Relaxed structures from a DFT study of In on Zn's site at the threading mixed (a+c) dislocation in ZnO (P63mc)

They can include metastable forms and reference structures, such as a clean host or a free molecule. Learned potentials proposed many of the starting structures, and made any amorphous part.

Carriers that the clean core traps (336 O and 336 Zn atoms, charge -1), relaxed in r2SCAN:
672
Lattice="19.4025 -19.5811 2.2742 19.1206 19.5811 -3.3933 0 0 10.4225" pbc="T T T"
O 21.896 9.299 -1.959
O 17.095 12.111 -2.017
O 23.552 12.126 -1.986
O 15.593 15.002 -1.966
O 20.343 12.106 -1.93
Zn 28.365 7.478 -1.757
O 18.888 14.919 -1.827
O 22.13 14.928 -1.817
Zn 13.814 10.291 -1.668
Zn 26.732 10.245 -1.605
O 17.651 17.725 -1.613
O 20.867 17.715 -1.607
Zn 15.456 13.08 -1.472
Zn 26.887 4.738 -1.356
Zn 25.156 7.482 -1.419
Zn 17.018 10.215 -1.431
Zn 23.514 10.259 -1.384
Zn 25.182 13.055 -1.4
Zn 18.691 7.418 -1.313
Zn 21.95 7.454 -1.278
Zn 20.276 10.228 -1.33
Zn 18.709 13.019 -1.304
Zn 21.956 13.04 -1.282
Zn 17.243 15.825 -1.189
Zn 20.515 4.662 -1.104
Zn 23.739 4.677 -1.141
Zn 20.51 15.824 -1.129
Zn 35.743 0.899 -0.978
Zn 32.54 1.284 -0.956
Zn 28.882 2.092 -1.025
Zn 25.752 1.91 -0.904
Zn 19.267 18.618 -0.895
Zn 19.357 1.9 -0.823
Zn 22.558 1.897 -0.831
Zn 30.661 -0.536 -0.744
O 32.906 4.762 -0.658
Zn 21.328 -0.894 -0.487
Zn 24.528 -0.892 -0.516
Zn 27.7 -0.841 -0.53
O 8.452 1.939 -0.518
O 11.652 1.884 -0.535
Zn 34.595 3.751 -0.43
O 7.22 4.706 -0.289
Zn 26.582 -3.668 -0.171
Zn 13.011 0.558 -0.22
O 31.694 -4.399 -0.139
O 10.551 4.625 -0.13
O 9.029 7.479 -0.087
Zn 29.871 -3.544 0.022
Zn 3.649 0.913 0.029
Zn 6.848 0.929 0.011
Zn 10.028 0.875 -0.003
O 29.88 4.762 0.035
Zn 28.384 -6.428 0.15
O 10.695 10.323 0.052
Zn 17.031 -3.749 0.153
Zn 5.587 3.732 0.244
O 12.306 7.388 0.164
O 28.269 7.526 0.208
Zn 8.835 3.713 0.304
O 13.956 4.405 0.349
O 13.867 10.311 0.329
Zn 31.579 3.964 0.435
Zn 7.366 6.541 0.433
O 26.664 10.291 0.364
Zn 31.618 -6.321 0.459
Zn 12.126 3.573 0.511
O 15.471 7.364 0.481
O 25.119 7.486 0.55
O 15.504 13.118 0.519
O 12.345 -4.736 0.646
O 26.853 4.709 0.611
Zn 10.597 6.47 0.599
Zn 29.942 6.621 0.63
O 17.054 10.234 0.558
O 23.482 10.283 0.589
O 25.123 13.111 0.574
Zn 15.579 -6.583 0.694
O 33.828 -1.724 0.67
O 18.718 7.406 0.674
O 21.949 7.445 0.699
O 20.279 10.244 0.65
O 18.72 13.056 0.679
O 21.932 13.081 0.695
O 10.743 -7.499 0.811
O 17.249 4.548 0.774
O 23.745 4.644 0.834
Zn 12.232 9.283 0.789
Zn 28.334 9.377 0.825
O 17.264 15.885 0.801
Zn 33.325 -3.642 0.866
O 28.96 1.972 0.948
O 20.533 4.62 0.881
Zn 13.825 6.327 0.932
O 20.492 15.881 0.855
Zn 14.006 -9.362 0.952
O 35.757 0.997 1.007
O 32.569 1.357 1.016
Zn 13.796 12.203 0.955
Zn 14.047 -3.929 1.051
O 25.792 1.851 1.079
Zn 26.774 6.598 1.093
Zn 15.397 9.268 1.067
Zn 25.121 9.352 1.136
O 19.235 18.685 1.085
O 7.59 -7.474 1.194
Zn 12.423 -6.599 1.23
O 9.295 -4.696 1.217
O 30.616 -0.56 1.209
O 16.167 1.714 1.182
O 19.378 1.826 1.164
O 22.587 1.843 1.152
Zn 28.492 3.845 1.172
Zn 18.652 9.297 1.248
Zn 17.063 12.106 1.202
Zn 15.559 14.954 1.241
Zn 17.073 6.471 1.251
Zn 23.579 6.536 1.327
Zn 21.906 9.324 1.275
Zn 20.331 12.103 1.301
Zn 23.561 12.13 1.252
Zn 10.819 -9.352 1.412
O 27.718 -0.924 1.442
Zn 35.49 -0.928 1.403
Zn 15.581 3.622 1.354
Zn 20.343 6.522 1.375
Zn 18.868 14.888 1.396
Zn 22.115 14.906 1.415
O 6.197 -4.64 1.475
O 11.327 -1.956 1.518
O 21.347 -0.966 1.497
O 24.555 -0.958 1.465
Zn 25.368 3.737 1.482
O 34.527 3.878 1.526
O 14.922 -1.385 1.555
O 18.124 -1.027 1.56
Zn 32.5 -0.634 1.578
Zn 18.899 3.723 1.554
Zn 22.16 3.732 1.581
Zn 17.635 17.663 1.612
Zn 20.845 17.676 1.621
Zn 9.251 -6.581 1.711
O 8.162 -1.829 1.659
O 12.967 0.581 1.736
Zn 10.946 -3.845 1.77
O 23.358 -3.753 1.784
O 26.625 -3.747 1.821
O 4.959 -1.837 1.751
Zn 27.454 1.003 1.787
Zn 30.691 1.497 1.79
Zn 34.228 1.96 1.814
O 20.137 -3.763 1.866
Zn 17.824 0.901 1.926
Zn 20.998 0.942 1.898
Zn 24.213 0.95 1.861
O 20.135 -14.893 2.043
O 23.355 -14.884 1.96
O 21.906 -6.548 2.038
O 25.149 -6.536 2.007
O 29.959 -3.646 2.027
O 10.046 0.948 1.97
O 3.671 0.957 2.01
O 6.875 0.979 1.99
O 21.9 -12.116 2.12
O 25.147 -12.096 2.084
O 23.57 -9.326 2.104
O 26.834 -9.297 2.141
O 28.423 -6.472 2.138
O 16.967 -3.887 2.114
Zn 7.82 -3.719 2.092
Zn 14.852 0.628 2.104
O 20.341 -9.344 2.219
O 18.693 -6.596 2.235
Zn 4.623 -3.725 2.231
Zn 22.968 -1.853 2.21
Zn 26.17 -1.841 2.205
Zn 29.399 -1.721 2.169
O 5.61 3.778 2.229
Zn 19.844 -18.697 2.345
O 16.979 -14.834 2.257
O 18.691 -12.096 2.3
Zn 19.77 -1.861 2.275
Zn 13.047 -1.458 2.34
Zn 9.823 -0.977 2.345
O 31.383 3.673 2.285
O 8.876 3.778 2.294
Zn 16.587 -1.976 2.375
Zn 6.582 -0.924 2.429
O 7.386 6.579 2.416
Zn 21.767 -15.881 2.549
O 17.114 -9.336 2.498
O 31.678 -6.322 2.464
Zn 21.772 -4.646 2.53
Zn 24.992 -4.627 2.497
Zn 3.357 -0.94 2.477
O 12.207 3.672 2.515
O 15.483 -12.084 2.641
Zn 28.286 -4.544 2.613
Zn 33.056 4.64 2.599
O 10.637 6.504 2.587
O 29.857 6.524 2.598
Zn 18.582 -15.906 2.675
Zn 23.537 -13.057 2.682
Zn 25.204 -10.232 2.735
Zn 23.542 -7.442 2.679
Zn 26.783 -7.402 2.714
O 15.489 -6.551 2.659
Zn 18.634 -4.696 2.713
Zn 11.73 1.739 2.683
Zn 2.072 1.852 2.735
Zn 5.279 1.881 2.704
Zn 8.489 1.873 2.713
Zn 20.325 -13.08 2.784
Zn 21.984 -10.267 2.78
Zn 28.442 -10.224 2.833
Zn 20.353 -7.473 2.802
O 12.274 9.285 2.786
O 28.262 9.315 2.792
O 13.918 -9.313 2.918
Zn 30.032 -7.351 2.911
O 13.847 -3.672 2.905
O 33.403 -3.568 2.874
Zn 7.238 4.676 2.936
O 13.879 6.324 2.936
Zn 17.152 -13.045 3.041
Zn 18.782 -10.259 2.976
Zn 31.588 -4.4 3.042
O 13.853 12.198 2.957
O 12.312 -12.056 3.122
Zn 17.166 -7.473 3.1
O 28.36 3.7 3.141
Zn 10.534 4.582 3.081
O 26.699 6.519 3.063
Zn 9.007 7.475 3.131
O 15.439 9.248 3.063
O 25.08 9.314 3.106
O 12.332 -6.512 3.199
Zn 15.506 -4.662 3.205
O 17.109 6.43 3.241
O 18.672 9.279 3.233
O 17.095 12.111 3.194
O 23.552 12.126 3.225
O 15.593 15.002 3.245
Zn 15.594 -10.251 3.327
Zn 30.052 4.694 3.283
O 23.539 6.48 3.303
O 21.896 9.299 3.252
Zn 10.654 10.331 3.266
O 20.343 12.106 3.282
O 10.733 -9.286 3.379
O 35.46 -0.859 3.381
O 15.646 3.543 3.361
O 20.34 6.477 3.356
Zn 12.242 7.378 3.372
O 18.888 14.919 3.385
O 22.13 14.928 3.394
Zn 13.991 -13.001 3.487
O 32.426 -0.594 3.541
O 25.292 3.65 3.456
O 18.907 3.655 3.544
Zn 13.843 4.403 3.529
Zn 28.365 7.478 3.454
Zn 13.814 10.291 3.544
Zn 14.005 -7.471 3.565
O 22.125 3.66 3.563
Zn 26.732 10.245 3.606
O 17.651 17.725 3.598
O 20.867 17.715 3.604
O 9.164 -6.507 3.679
O 10.805 -3.709 3.734
Zn 15.411 7.355 3.693
Zn 15.456 13.08 3.74
Zn 12.409 -10.22 3.781
O 24.144 0.863 3.843
O 27.361 0.901 3.776
O 30.609 1.342 3.76
O 34.224 2.086 3.789
Zn 25.156 7.482 3.793
Zn 17.018 10.215 3.781
Zn 23.514 10.259 3.827
Zn 25.182 13.055 3.812
Zn 12.512 -4.678 3.896
Zn 33.817 -1.859 3.88
O 17.783 0.828 3.904
O 20.951 0.863 3.878
Zn 26.887 4.738 3.856
Zn 18.691 7.418 3.899
Zn 21.95 7.454 3.933
Zn 20.276 10.228 3.882
Zn 18.709 13.019 3.907
Zn 21.956 13.04 3.929
Zn 17.21 4.602 3.983
Zn 17.243 15.825 4.022
Zn 10.84 -7.454 4.057
O 7.732 -3.638 4.065
O 14.774 0.574 4.064
Zn 20.515 4.662 4.107
Zn 23.739 4.677 4.07
Zn 20.51 15.824 4.082
O 4.571 -3.661 4.209
O 22.92 -1.924 4.19
O 26.128 -1.919 4.184
O 29.315 -1.874 4.16
Zn 35.743 0.899 4.233
Zn 28.882 2.092 4.187
O 19.858 -18.64 4.327
O 19.718 -1.936 4.253
O 12.96 -1.324 4.303
O 9.732 -0.885 4.332
Zn 32.54 1.284 4.256
Zn 25.752 1.91 4.307
Zn 19.267 18.618 4.316
Zn 7.632 -7.46 4.439
O 16.588 -2.104 4.352
O 6.511 -0.849 4.41
Zn 16.152 1.852 4.392
Zn 19.357 1.9 4.389
Zn 22.558 1.897 4.38
O 21.775 -15.834 4.529
Zn 9.328 -4.722 4.465
O 21.712 -4.692 4.505
O 24.962 -4.668 4.48
O 3.308 -0.875 4.457
Zn 30.661 -0.536 4.467
O 28.292 -4.594 4.612
O 32.906 4.762 4.553
O 18.57 -15.838 4.651
O 23.538 -13.022 4.66
O 25.207 -10.216 4.716
O 23.516 -7.451 4.657
O 26.794 -7.41 4.701
O 18.537 -4.758 4.681
Zn 6.193 -4.659 4.714
Zn 21.328 -0.894 4.724
Zn 24.528 -0.892 4.695
Zn 27.7 -0.841 4.682
O 2.025 1.909 4.714
O 5.237 1.937 4.684
O 8.452 1.939 4.694
O 11.652 1.884 4.676
O 20.304 -13.04 4.759
O 21.958 -10.249 4.754
O 28.47 -10.209 4.822
O 20.292 -7.487 4.771
Zn 11.248 -2.077 4.76
Zn 14.892 -1.303 4.787
Zn 18.109 -0.915 4.783
Zn 34.595 3.751 4.781
O 18.729 -10.25 4.944
O 30.085 -7.355 4.912
Zn 8.126 -1.879 4.889
O 7.22 4.706 4.922
O 17.101 -13.003 5.006
Zn 23.338 -3.687 5.011
Zn 26.582 -3.668 5.04
Zn 4.931 -1.873 4.982
Zn 13.011 0.558 4.991
Zn 18.28 -17.74 5.095
O 17.073 -7.511 5.067
O 31.694 -4.399 5.072
Zn 20.14 -3.682 5.098
O 10.551 4.625 5.082
O 9.029 7.479 5.124
Zn 23.395 -14.915 5.194
Zn 25.136 -6.484 5.238
O 15.347 -4.774 5.16
Zn 29.87 -3.544 5.233
Zn 3.649 0.913 5.24
Zn 6.848 0.929 5.222
Zn 10.028 0.875 5.208
O 29.88 4.762 5.247
Zn 20.2 -14.932 5.282
Zn 25.157 -12.096 5.314
O 15.51 -10.273 5.293
Zn 23.582 -9.298 5.338
Zn 21.916 -6.493 5.274
O 10.695 10.323 5.263
Zn 21.939 -12.12 5.358
Zn 26.819 -9.275 5.367
Zn 28.384 -6.428 5.361
Zn 17.031 -3.749 5.364
O 12.306 7.388 5.375
O 28.269 7.526 5.42
Zn 17.077 -14.895 5.503
O 13.892 -13.049 5.451
Zn 18.763 -12.113 5.544
Zn 20.382 -9.32 5.46
O 13.897 -7.522 5.53
Zn 18.734 -6.54 5.48
Zn 5.587 3.732 5.455
Zn 8.835 3.713 5.515
O 13.867 10.311 5.54
Zn 31.579 3.965 5.646
O 13.956 4.405 5.56
Zn 7.366 6.541 5.644
O 26.664 10.291 5.575
O 12.319 -10.272 5.746
Zn 17.184 -9.346 5.741
Zn 31.618 -6.321 5.671
Zn 12.126 3.573 5.722
O 15.471 7.364 5.692
O 15.504 13.118 5.73
O 26.853 4.709 5.822
Zn 10.597 6.47 5.81
Zn 29.942 6.621 5.841
O 25.119 7.486 5.761
O 17.054 10.234 5.769
O 23.482 10.283 5.801
O 25.123 13.111 5.786
Zn 15.577 -12.135 5.886
Zn 15.579 -6.583 5.905
O 12.345 -4.736 5.858
O 33.828 -1.724 5.881
O 18.718 7.406 5.885
O 21.949 7.445 5.91
O 20.279 10.244 5.862
O 18.72 13.056 5.89
O 21.932 13.081 5.907
O 10.743 -7.499 6.022
O 17.249 4.548 5.986
O 23.745 4.644 6.045
Zn 12.232 9.283 6
Zn 28.334 9.377 6.036
O 17.264 15.885 6.012
Zn 33.325 -3.642 6.078
O 20.533 4.62 6.093
Zn 13.825 6.327 6.144
O 20.492 15.881 6.066
Zn 14.006 -9.362 6.164
O 35.757 0.997 6.219
O 32.569 1.357 6.228
O 28.96 1.971 6.16
Zn 13.796 12.203 6.166
Zn 14.047 -3.929 6.262
O 25.792 1.851 6.291
Zn 26.774 6.598 6.305
Zn 15.397 9.268 6.278
Zn 25.121 9.352 6.347
O 19.235 18.685 6.296
Zn 12.418 -12.118 6.367
O 7.59 -7.474 6.405
Zn 12.423 -6.599 6.441
O 9.295 -4.696 6.429
O 30.616 -0.56 6.42
O 16.167 1.714 6.393
O 19.378 1.826 6.375
O 22.587 1.843 6.364
Zn 28.493 3.846 6.383
Zn 17.063 12.106 6.414
Zn 17.073 6.471 6.463
Zn 23.579 6.536 6.539
Zn 18.652 9.297 6.459
Zn 21.906 9.324 6.487
Zn 20.331 12.103 6.512
Zn 23.561 12.13 6.463
Zn 15.559 14.954 6.453
Zn 10.819 -9.352 6.623
Zn 35.49 -0.928 6.615
Zn 15.581 3.622 6.566
Zn 20.343 6.522 6.586
Zn 18.868 14.888 6.607
Zn 22.115 14.906 6.626
O 6.197 -4.64 6.686
O 11.327 -1.956 6.73
O 21.347 -0.966 6.708
O 24.555 -0.958 6.676
O 27.718 -0.924 6.653
Zn 25.368 3.737 6.693
O 34.527 3.878 6.738
O 14.922 -1.385 6.766
O 18.124 -1.027 6.771
Zn 32.5 -0.634 6.789
Zn 18.899 3.723 6.765
Zn 22.16 3.732 6.792
Zn 17.635 17.663 6.823
Zn 20.845 17.676 6.833
Zn 9.251 -6.581 6.923
O 8.162 -1.829 6.87
O 12.967 0.581 6.947
Zn 10.946 -3.845 6.981
O 23.358 -3.753 6.995
O 26.625 -3.747 7.032
O 4.959 -1.837 6.963
Zn 27.453 1.003 6.998
Zn 30.691 1.497 7.002
Zn 34.228 1.96 7.026
O 18.229 -17.671 7.072
O 20.137 -3.763 7.077
Zn 17.824 0.901 7.138
Zn 20.998 0.942 7.109
Zn 24.213 0.95 7.072
O 23.355 -14.884 7.172
O 21.906 -6.548 7.249
O 25.15 -6.536 7.218
O 29.959 -3.646 7.238
O 10.046 0.948 7.181
O 3.671 0.957 7.221
O 6.875 0.979 7.201
O 20.135 -14.893 7.254
O 21.9 -12.116 7.331
O 25.147 -12.096 7.295
O 23.57 -9.326 7.315
O 28.423 -6.472 7.349
O 16.968 -3.887 7.325
Zn 7.82 -3.719 7.304
Zn 14.852 0.628 7.315
O 20.341 -9.344 7.43
O 26.834 -9.297 7.352
O 18.694 -6.596 7.447
Zn 4.623 -3.725 7.442
Zn 22.968 -1.853 7.422
Zn 26.17 -1.841 7.416
Zn 29.399 -1.721 7.38
O 5.61 3.778 7.44
O 16.978 -14.834 7.468
O 18.691 -12.096 7.511
Zn 19.77 -1.861 7.486
O 31.383 3.673 7.496
O 8.876 3.778 7.505
Zn 19.844 -18.697 7.556
Zn 16.587 -1.976 7.587
Zn 13.047 -1.458 7.551
Zn 9.823 -0.977 7.557
Zn 6.582 -0.924 7.64
O 7.386 6.579 7.628
O 17.114 -9.336 7.709
O 31.678 -6.322 7.675
Zn 21.772 -4.646 7.741
Zn 24.992 -4.627 7.708
Zn 3.357 -0.94 7.688
O 12.207 3.672 7.726
Zn 21.767 -15.881 7.76
Zn 28.286 -4.544 7.824
Zn 33.055 4.64 7.811
O 10.637 6.504 7.798
O 29.856 6.525 7.809
Zn 18.582 -15.906 7.887
Zn 23.537 -13.057 7.893
O 15.483 -12.083 7.852
Zn 25.204 -10.232 7.946
Zn 23.542 -7.442 7.891
Zn 26.783 -7.402 7.925
O 15.489 -6.551 7.87
Zn 18.634 -4.696 7.925
Zn 11.73 1.739 7.894
Zn 2.072 1.852 7.947
Zn 5.279 1.881 7.916
Zn 8.489 1.873 7.925
Zn 20.325 -13.079 7.996
Zn 21.984 -10.267 7.991
Zn 28.442 -10.224 8.044
Zn 20.353 -7.472 8.014
O 12.274 9.285 7.997
O 28.262 9.315 8.004
O 13.918 -9.313 8.13
Zn 30.032 -7.351 8.122
O 13.847 -3.672 8.117
O 33.403 -3.568 8.086
Zn 7.238 4.676 8.147
O 13.879 6.324 8.147
Zn 18.782 -10.259 8.187
O 13.853 12.198 8.168
Zn 17.152 -13.045 8.252
O 12.312 -12.056 8.333
Zn 17.166 -7.473 8.311
Zn 31.588 -4.4 8.254
Zn 10.534 4.582 8.292
O 26.699 6.519 8.274
Zn 9.007 7.475 8.343
O 15.439 9.248 8.274
O 25.08 9.314 8.317
O 12.332 -6.512 8.41
Zn 15.506 -4.662 8.416
O 28.359 3.701 8.352
O 18.672 9.279 8.444
Zn 15.594 -10.251 8.538
Zn 30.052 4.694 8.494
O 17.109 6.43 8.453
O 23.539 6.48 8.514
Zn 10.654 10.331 8.477
O 10.733 -9.286 8.59
O 35.46 -0.859 8.593
O 15.646 3.543 8.573
O 20.34 6.477 8.567
Zn 12.242 7.378 8.583
Zn 13.991 -13.001 8.698
O 25.292 3.649 8.668
Zn 13.843 4.403 8.74
Zn 14.005 -7.471 8.776
O 32.426 -0.594 8.752
O 18.907 3.655 8.755
O 22.125 3.66 8.774
O 9.164 -6.507 8.891
O 10.805 -3.709 8.945
Zn 15.411 7.355 8.904
Zn 12.409 -10.22 8.992
O 27.361 0.901 8.987
O 30.609 1.342 8.972
O 34.224 2.086 9
Zn 12.512 -4.678 9.107
Zn 33.817 -1.859 9.091
O 17.783 0.828 9.115
O 20.951 0.863 9.089
O 24.144 0.863 9.054
Zn 17.21 4.602 9.194
Zn 10.84 -7.454 9.268
O 7.732 -3.638 9.276
O 14.774 0.574 9.276
O 4.571 -3.661 9.42
O 22.92 -1.924 9.401
O 26.128 -1.919 9.396
O 29.315 -1.874 9.371
O 19.858 -18.64 9.538
O 19.718 -1.937 9.465
O 12.96 -1.324 9.514
O 9.732 -0.885 9.544
O 16.588 -2.104 9.564
O 6.511 -0.849 9.622
Zn 16.152 1.852 9.603
O 21.775 -15.834 9.74
Zn 7.632 -7.46 9.651
Zn 9.328 -4.722 9.676
O 21.712 -4.692 9.716
O 24.962 -4.668 9.691
O 3.308 -0.875 9.668
O 28.292 -4.594 9.823
O 18.57 -15.837 9.862
O 23.538 -13.022 9.871
O 25.207 -10.216 9.927
O 23.516 -7.451 9.868
O 26.794 -7.41 9.912
O 18.537 -4.758 9.892
Zn 6.193 -4.659 9.926
O 2.025 1.909 9.925
O 5.237 1.937 9.895
O 20.304 -13.04 9.97
O 21.958 -10.249 9.965
O 28.47 -10.209 10.033
O 20.292 -7.487 9.983
Zn 11.248 -2.077 9.971
Zn 14.892 -1.303 9.998
Zn 18.109 -0.915 9.994
O 30.085 -7.355 10.123
Zn 8.126 -1.879 10.1
O 17.101 -13.003 10.218
O 18.729 -10.25 10.156
Zn 23.338 -3.687 10.222
Zn 4.931 -1.873 10.193
Zn 18.28 -17.74 10.306
O 17.073 -7.511 10.278
Zn 20.14 -3.682 10.31
Zn 23.395 -14.915 10.405
Zn 25.136 -6.484 10.449
O 15.347 -4.774 10.371
Zn 20.2 -14.932 10.493
Zn 25.157 -12.096 10.526
O 15.511 -10.273 10.505
Zn 23.582 -9.298 10.55
Zn 21.916 -6.493 10.485
Zn 21.939 -12.12 10.569
Zn 26.819 -9.275 10.578
Zn 17.077 -14.895 10.715
O 13.892 -13.049 10.663
Zn 20.382 -9.32 10.672
O 13.897 -7.522 10.741
Zn 18.734 -6.54 10.691
Zn 18.763 -12.113 10.755
O 12.319 -10.272 10.958
Zn 17.184 -9.346 10.953
Zn 15.577 -12.135 11.097
Zn 12.418 -12.118 11.578
O 18.229 -17.671 12.283
